Relaxed structures: Fm-3m Pt(100) on P-3m1 Sm2O2S(0001)

5 cells of Pt(100) on 3 of Sm2O2S(0001), with [001] along [11-20]; the film is strained by +2.8% and −1.1% in the plane and −1.1% along its normal. The learned potential PET-MAD placed the film on the substrate, for up to three pairs of terminations. DFT then relaxed up to 6 Å on each side of the interface, with the rest of the substrate held and the rest of the film rigid, and the same atoms of each slab alone.

The interface (O18Pt30S9Sm18), relaxed in r2SCAN+rVV10:
75
Lattice="3.8919 0 0 -1.946 10.1115 0 0 0 43.2" pbc="T T F"
O -0.001 2.246 6.755
O 1.945 5.616 6.755
O -0.001 8.987 6.755
Sm 1.945 1.122 7.31
Sm -0.001 4.492 7.31
Sm 1.945 7.863 7.31
S 3.889 0.001 9.16
S 1.944 3.371 9.16
S -0.002 6.742 9.16
Sm -0.004 2.245 11.006
Sm 1.942 5.616 11.006
Sm -0.004 8.986 11.006
O 1.946 1.123 11.542
O 0 4.494 11.542
O 1.946 7.864 11.542
O 0 2.247 13.277
O 1.946 5.617 13.277
O 0 8.988 13.277
Sm 1.946 1.123 13.88
Sm 0 4.494 13.88
Sm 1.946 7.864 13.88
S 0 0 15.77
S 1.946 3.371 15.77
S 0 6.741 15.77
Sm 0 2.247 17.659
Sm 1.946 5.617 17.659
Sm 0 8.988 17.659
O 1.946 1.123 18.262
O 0 4.494 18.262
O 1.946 7.864 18.262
O 0 2.247 19.997
O 1.946 5.617 19.997
O 0 8.988 19.997
Sm 1.95 1.121 20.603
Sm 0.003 4.494 20.591
Sm 1.939 7.87 20.595
S 0.03 0.001 22.516
S 1.98 3.355 22.474
S -0.053 6.762 22.458
Sm 1.835 5.613 24.289
Sm 0.16 2.271 24.414
Sm -0.026 8.989 24.425
O -0.124 4.537 24.872
O 1.866 7.804 24.914
O 2.176 1.119 24.952
Pt 3.115 1.01 26.925
Pt -0.71 5.035 26.866
Pt 1.215 7.178 26.861
Pt 1.215 3.055 27.165
Pt -0.739 9.141 27.224
Pt 1.346 5.159 28.889
Pt -0.599 7.051 28.913
Pt 1.096 1.069 28.984
Pt 3.161 3.096 29.012
Pt 1.195 9.141 29.042
Pt 3.11 1.075 30.942
Pt 1.223 3.112 30.899
Pt -0.661 5.119 30.901
Pt 1.288 7.11 30.902
Pt -0.736 9.142 30.91
Pt 1.23 1.069 32.839
Pt 3.176 3.091 32.839
Pt 1.23 5.113 32.839
Pt -0.716 7.136 32.839
Pt 1.23 9.158 32.839
Pt 3.178 1.067 34.777
Pt 1.232 3.089 34.777
Pt -0.714 5.112 34.777
Pt 1.232 7.134 34.777
Pt -0.714 9.156 34.777
Pt 1.233 1.067 36.667
Pt 3.179 3.089 36.667
Pt 1.233 5.112 36.667
Pt -0.713 7.134 36.667
Pt 1.233 9.156 36.667

The strained slab of Fm-3m Pt(100) alone (Pt30), relaxed in r2SCAN+rVV10:
30
Lattice="3.8919 0 0 -1.946 10.1115 0 0 0 23.04" pbc="T T F"
Pt 3.189 1.095 6.75
Pt 1.243 3.118 6.75
Pt -0.703 5.139 6.751
Pt 1.243 7.162 6.751
Pt -0.703 9.184 6.75
Pt 1.243 1.095 8.636
Pt 3.189 3.117 8.636
Pt 1.243 5.139 8.636
Pt -0.703 7.161 8.636
Pt 1.243 9.184 8.636
Pt 3.188 1.094 10.555
Pt 1.242 3.116 10.555
Pt -0.704 5.139 10.555
Pt 1.243 7.161 10.555
Pt -0.703 9.183 10.555
Pt 1.242 1.094 12.488
Pt 3.188 3.116 12.488
Pt 1.242 5.138 12.488
Pt -0.704 7.161 12.488
Pt 1.242 9.183 12.488
Pt 3.19 1.092 14.426
Pt 1.244 3.114 14.426
Pt -0.702 5.136 14.426
Pt 1.244 7.159 14.426
Pt -0.702 9.181 14.426
Pt 1.245 1.092 16.316
Pt 3.191 3.114 16.316
Pt 1.245 5.136 16.316
Pt -0.701 7.159 16.316
Pt 1.245 9.181 16.316
